Relaxed surfaces of NiCu (P4/mmm)

Miller indices refer to the conventional cell with roughly a = 2.5 Å, c = 3.6 Å. A slab's termination, or an adsorbate's site, needn't be the most stable one. Unless it was free, the lattice is the bulk crystal's, which may come from another functional.

A (101) slab with C added as an adsorbate (CCu20Ni20), relaxed in RPBE with the first 24 atoms held:
41
Lattice="5.0663 4.4399 0 -5.0663 4.4399 0 0 0 22.4616" pbc="T T F"
Cu -1.267 2.192 5.798
Cu 1.267 2.192 5.798
Cu -1.267 6.631 5.798
Cu 1.267 6.631 5.798
Ni -2.533 4.396 5.867
Ni 0 4.396 5.867
Ni 2.533 4.396 5.867
Ni 0 8.836 5.867
Ni -2.533 2.995 7.894
Ni 0 2.995 7.894
Ni 2.533 2.995 7.894
Cu -3.8 5.22 7.906
Cu -1.267 5.22 7.906
Cu 1.267 5.22 7.906
Cu 3.8 5.22 7.906
Ni 0 7.434 7.894
Ni 0 1.549 9.981
Cu -3.8 3.769 9.981
Cu -1.267 3.769 9.981
Cu 1.267 3.769 9.981
Cu 3.8 3.769 9.981
Ni -2.533 5.989 9.981
Ni 0 5.989 9.981
Ni 2.533 5.989 9.981
Cu -1.267 2.317 12.048
Cu 1.267 2.316 12.042
Cu -1.266 6.757 12.048
Cu 1.267 6.756 12.048
Ni 0.004 0.106 12.081
Ni -2.537 4.546 12.081
Ni 0.01 4.544 12.069
Ni 2.523 4.544 12.068
Ni -2.56 3.119 14.087
Ni -0.08 3.152 14.149
Ni 2.612 3.152 14.148
Ni 0.027 7.558 14.087
Cu -1.262 5.342 14.152
Cu 1.266 5.341 14.163
Cu 3.794 5.342 14.152
Cu -3.8 5.31 14.252
C 1.266 2.611 15.103

A (101) slab with C added as an adsorbate (CCu20Ni20), relaxed in RPBE with the first 24 atoms held:
41
Lattice="5.0663 4.4399 0 -5.0663 4.4399 0 0 0 22.4616" pbc="T T F"
Cu -1.267 2.192 5.798
Cu 1.267 2.192 5.798
Cu -1.267 6.631 5.798
Cu 1.267 6.631 5.798
Ni -2.533 4.396 5.867
Ni 0 4.396 5.867
Ni 2.533 4.396 5.867
Ni 0 8.836 5.867
Ni -2.533 2.995 7.894
Ni 0 2.995 7.894
Ni 2.533 2.995 7.894
Cu -3.8 5.22 7.906
Cu -1.267 5.22 7.906
Cu 1.267 5.22 7.906
Cu 3.8 5.22 7.906
Ni 0 7.434 7.894
Ni 0 1.549 9.981
Cu -3.8 3.769 9.981
Cu -1.267 3.769 9.981
Cu 1.267 3.769 9.981
Cu 3.8 3.769 9.981
Ni -2.533 5.989 9.981
Ni 0 5.989 9.981
Ni 2.533 5.989 9.981
Cu -1.272 2.321 12.047
Cu -1.261 6.761 12.047
Ni 0.003 0.108 12.076
Cu 1.266 2.323 12.059
Ni -2.537 4.548 12.075
Ni -0.001 4.547 12.054
Ni 2.534 4.547 12.054
Cu 1.266 6.741 12.07
Ni -2.558 3.132 14.089
Cu -1.278 5.351 14.146
Cu 3.811 5.351 14.146
Ni 0.025 7.572 14.089
Ni -0.074 3.131 14.159
Ni 2.607 3.132 14.159
Cu -3.8 5.345 14.194
Cu 1.266 5.322 14.264
C 1.266 3.549 15.181

A (101) slab with C added as an adsorbate (CCu20Ni20), relaxed in RPBE with the first 24 atoms held:
41
Lattice="5.0663 4.4399 0 -5.0663 4.4399 0 0 0 22.4616" pbc="T T F"
Cu -1.267 2.192 5.798
Cu 1.267 2.192 5.798
Cu -1.267 6.631 5.798
Cu 1.267 6.631 5.798
Ni -2.533 4.396 5.867
Ni 0 4.396 5.867
Ni 2.533 4.396 5.867
Ni 0 8.836 5.867
Ni -2.533 2.995 7.894
Ni 0 2.995 7.894
Ni 2.533 2.995 7.894
Cu -3.8 5.22 7.906
Cu -1.267 5.22 7.906
Cu 1.267 5.22 7.906
Cu 3.8 5.22 7.906
Ni 0 7.434 7.894
Ni 0 1.549 9.981
Cu -3.8 3.769 9.981
Cu -1.267 3.769 9.981
Cu 1.267 3.769 9.981
Cu 3.8 3.769 9.981
Ni -2.533 5.989 9.981
Ni 0 5.989 9.981
Ni 2.533 5.989 9.981
Cu -1.267 2.26 12.041
Ni 0.006 0.108 12.081
Cu 1.285 2.318 12.071
Ni 2.527 4.548 12.081
Ni -2.554 4.566 12.074
Ni 0.021 4.566 12.074
Cu -1.267 6.792 12.062
Cu 1.248 6.757 12.071
C -1.267 3.89 13.238
Ni 2.53 3.173 14.114
Ni 0.004 7.613 14.114
Ni -2.592 3.12 14.226
Ni 0.059 3.12 14.226
Cu 3.8 5.323 14.214
Cu -3.819 5.37 14.215
Cu 1.285 5.37 14.215
Cu -1.267 5.502 14.353

A (101) slab with O added as an adsorbate (Cu20Ni20O), relaxed in RPBE with the first 24 atoms held:
41
Lattice="5.0663 4.4399 0 -5.0663 4.4399 0 0 0 22.4616" pbc="T T F"
Cu -1.267 2.192 5.798
Cu 1.267 2.192 5.798
Cu -1.267 6.631 5.798
Cu 1.267 6.631 5.798
Ni -2.533 4.396 5.867
Ni 0 4.396 5.867
Ni 2.533 4.396 5.867
Ni 0 8.836 5.867
Ni -2.533 2.995 7.894
Ni 0 2.995 7.894
Ni 2.533 2.995 7.894
Cu -3.8 5.22 7.906
Cu -1.267 5.22 7.906
Cu 1.267 5.22 7.906
Cu 3.8 5.22 7.906
Ni 0 7.434 7.894
Ni 0 1.549 9.981
Cu -3.8 3.769 9.981
Cu -1.267 3.769 9.981
Cu 1.267 3.769 9.981
Cu 3.8 3.769 9.981
Ni -2.533 5.989 9.981
Ni 0 5.989 9.981
Ni 2.533 5.989 9.981
Ni -0.002 0.113 12.047
Ni -2.532 4.553 12.047
Cu -1.259 2.337 12.054
Cu 1.267 2.335 12.07
Ni 0.004 4.552 12.064
Ni 2.529 4.552 12.064
Cu -1.274 6.777 12.054
Cu 1.267 6.753 12.059
Ni -2.53 3.16 14.056
Cu -3.8 5.311 14.139
Cu -1.293 5.374 14.12
Cu 3.826 5.374 14.12
Ni -0.004 7.6 14.056
Ni -0.041 3.146 14.191
Ni 2.574 3.146 14.191
Cu 1.266 5.424 14.239
O 1.267 3.766 15.276

A (101) slab with O added as an adsorbate (Cu20Ni20O), relaxed in RPBE with the first 24 atoms held:
41
Lattice="5.0663 4.4399 0 -5.0663 4.4399 0 0 0 22.4616" pbc="T T F"
Cu -1.267 2.192 5.798
Cu 1.267 2.192 5.798
Cu -1.267 6.631 5.798
Cu 1.267 6.631 5.798
Ni -2.533 4.396 5.867
Ni 0 4.396 5.867
Ni 2.533 4.396 5.867
Ni 0 8.836 5.867
Ni -2.533 2.995 7.894
Ni 0 2.995 7.894
Ni 2.533 2.995 7.894
Cu -3.8 5.22 7.906
Cu -1.267 5.22 7.906
Cu 1.267 5.22 7.906
Cu 3.8 5.22 7.906
Ni 0 7.434 7.894
Ni 0 1.549 9.981
Cu -3.8 3.769 9.981
Cu -1.267 3.769 9.981
Cu 1.267 3.769 9.981
Cu 3.8 3.769 9.981
Ni -2.533 5.989 9.981
Ni 0 5.989 9.981
Ni 2.533 5.989 9.981
Cu 1.267 6.758 12.03
Ni 0.009 0.112 12.065
Cu -1.259 2.329 12.056
Cu 1.267 2.321 12.063
Ni 0.007 4.536 12.074
Ni 2.526 4.536 12.074
Ni -2.542 4.552 12.065
Cu -1.274 6.769 12.056
Ni -2.538 3.133 14.057
Cu -1.249 5.328 14.124
Cu 3.782 5.328 14.124
Cu 1.267 5.393 14.138
Ni 0.005 7.573 14.057
Ni -0.046 3.146 14.198
Ni 2.579 3.146 14.198
Cu -3.8 5.289 14.267
O 1.267 2.526 15.281

A (101) slab with CO2H added as an adsorbate (CCu20HNi20O2), relaxed in RPBE with the first 24 atoms held:
44
Lattice="5.0663 4.4399 0 -5.0663 4.4399 0 0 0 22.4616" pbc="T T F"
Cu -1.267 2.192 5.798
Cu 1.267 2.192 5.798
Cu -1.267 6.631 5.798
Cu 1.267 6.631 5.798
Ni -2.533 4.396 5.867
Ni 0 4.396 5.867
Ni 2.533 4.396 5.867
Ni 0 8.836 5.867
Ni -2.533 2.995 7.894
Ni 0 2.995 7.894
Ni 2.533 2.995 7.894
Cu -3.8 5.22 7.906
Cu -1.267 5.22 7.906
Cu 1.267 5.22 7.906
Cu 3.8 5.22 7.906
Ni 0 7.434 7.894
Ni 0 1.549 9.981
Cu -3.8 3.769 9.981
Cu -1.267 3.769 9.981
Cu 1.267 3.769 9.981
Cu 3.8 3.769 9.981
Ni -2.533 5.989 9.981
Ni 0 5.989 9.981
Ni 2.533 5.989 9.981
Cu 1.268 6.748 12.031
Ni -0.004 0.103 12.05
Cu -1.255 2.319 12.058
Cu 1.269 2.325 12.075
Ni -2.53 4.545 12.055
Ni 0.008 4.53 12.068
Ni 2.533 4.52 12.091
Cu -1.284 6.759 12.077
Ni -2.532 3.104 14.072
Cu -3.802 5.282 14.132
Cu -1.261 5.303 14.141
Cu 3.805 5.324 14.143
Cu 1.261 5.355 14.129
Ni 0.012 7.555 14.065
Ni -0.005 3.098 14.231
Ni 2.553 3.11 14.244
C 0.678 3.013 15.97
O 1.927 3.011 16.15
H -1.01 2.998 16.799
O -0.077 2.991 17.088

A (101) slab with CO2H added as an adsorbate (CCu20HNi20O2), relaxed in RPBE with the first 24 atoms held:
44
Lattice="5.0663 4.4399 0 -5.0663 4.4399 0 0 0 22.4616" pbc="T T F"
Cu -1.267 2.192 5.798
Cu 1.267 2.192 5.798
Cu -1.267 6.631 5.798
Cu 1.267 6.631 5.798
Ni -2.533 4.396 5.867
Ni 0 4.396 5.867
Ni 2.533 4.396 5.867
Ni 0 8.836 5.867
Ni -2.533 2.995 7.894
Ni 0 2.995 7.894
Ni 2.533 2.995 7.894
Cu -3.8 5.22 7.906
Cu -1.267 5.22 7.906
Cu 1.267 5.22 7.906
Cu 3.8 5.22 7.906
Ni 0 7.434 7.894
Ni 0 1.549 9.981
Cu -3.8 3.769 9.981
Cu -1.267 3.769 9.981
Cu 1.267 3.769 9.981
Cu 3.8 3.769 9.981
Ni -2.533 5.989 9.981
Ni 0 5.989 9.981
Ni 2.533 5.989 9.981
Cu -1.271 6.749 12.042
Cu 1.268 6.753 12.038
Ni -0.011 0.109 12.082
Cu -1.257 2.314 12.083
Cu 1.258 2.325 12.057
Ni -2.538 4.539 12.056
Ni -0.005 4.53 12.06
Ni 2.546 4.549 12.085
Ni -2.567 3.143 14.072
Ni 2.538 3.103 14.082
Cu -3.787 5.328 14.14
Cu -1.271 5.328 14.147
Cu 1.246 5.331 14.123
Ni -0.01 7.542 14.065
Ni 0.016 3.125 14.219
Cu 3.77 5.299 14.249
C -0.304 2.63 16.001
O -1.036 1.648 16.261
H 0.743 4.037 16.708
O 0.195 3.309 17.061

A (101) slab with CO2H added as an adsorbate (CCu20HNi20O2), relaxed in RPBE with the first 24 atoms held:
44
Lattice="5.0663 4.4399 0 -5.0663 4.4399 0 0 0 22.4616" pbc="T T F"
Cu -1.267 2.192 5.798
Cu 1.267 2.192 5.798
Cu -1.267 6.631 5.798
Cu 1.267 6.631 5.798
Ni -2.533 4.396 5.867
Ni 0 4.396 5.867
Ni 2.533 4.396 5.867
Ni 0 8.836 5.867
Ni -2.533 2.995 7.894
Ni 0 2.995 7.894
Ni 2.533 2.995 7.894
Cu -3.8 5.22 7.906
Cu -1.267 5.22 7.906
Cu 1.267 5.22 7.906
Cu 3.8 5.22 7.906
Ni 0 7.434 7.894
Ni 0 1.549 9.981
Cu -3.8 3.769 9.981
Cu -1.267 3.769 9.981
Cu 1.267 3.769 9.981
Cu 3.8 3.769 9.981
Ni -2.533 5.989 9.981
Ni 0 5.989 9.981
Ni 2.533 5.989 9.981
Cu 1.267 2.301 12.024
Ni 0 4.541 12.045
Ni 2.534 4.542 12.045
Ni -0.001 0.076 12.084
Cu -1.283 2.32 12.066
Ni -2.531 4.516 12.084
Cu -1.249 6.76 12.066
Cu 1.267 6.773 12.096
Ni 0.021 3.117 14.055
Ni 2.514 3.117 14.055
Cu -3.799 5.349 14.116
Cu -1.263 5.319 14.125
Cu 1.268 5.296 14.121
Cu 3.797 5.319 14.125
Ni -2.508 3.116 14.246
Ni -0.024 7.556 14.246
O -2.656 3.012 16.212
O 0.126 7.45 16.213
C 1.268 7.449 16.771
H 1.269 7.446 17.879

A (101) slab with CO2H added as an adsorbate (CCu20HNi20O2), relaxed in RPBE with the first 24 atoms held:
44
Lattice="5.0663 4.4399 0 -5.0663 4.4399 0 0 0 22.4616" pbc="T T F"
Cu -1.267 2.192 5.798
Cu 1.267 2.192 5.798
Cu -1.267 6.631 5.798
Cu 1.267 6.631 5.798
Ni -2.533 4.396 5.867
Ni 0 4.396 5.867
Ni 2.533 4.396 5.867
Ni 0 8.836 5.867
Ni -2.533 2.995 7.894
Ni 0 2.995 7.894
Ni 2.533 2.995 7.894
Cu -3.8 5.22 7.906
Cu -1.267 5.22 7.906
Cu 1.267 5.22 7.906
Cu 3.8 5.22 7.906
Ni 0 7.434 7.894
Ni 0 1.549 9.981
Cu -3.8 3.769 9.981
Cu -1.267 3.769 9.981
Cu 1.267 3.769 9.981
Cu 3.8 3.769 9.981
Ni -2.533 5.989 9.981
Ni 0 5.989 9.981
Ni 2.533 5.989 9.981
Ni 0.005 0.096 12.044
Cu -1.265 2.305 12.03
Cu 1.266 6.75 12.028
Cu 1.279 2.328 12.061
Ni -2.518 4.547 12.074
Ni 2.53 4.509 12.086
Ni -0.019 4.552 12.087
Cu -1.282 6.748 12.106
Ni -2.526 3.107 14.054
Ni -0.013 3.105 14.057
Cu -3.807 5.324 14.115
Cu 3.813 5.34 14.131
Cu 1.279 5.351 14.119
Ni 0.035 7.59 14.056
Ni 2.521 3.148 14.247
Cu -1.249 5.309 14.288
O 2.541 2.995 16.199
O -1.28 5.525 16.348
C -1.921 6.503 16.829
H -1.974 6.572 17.934
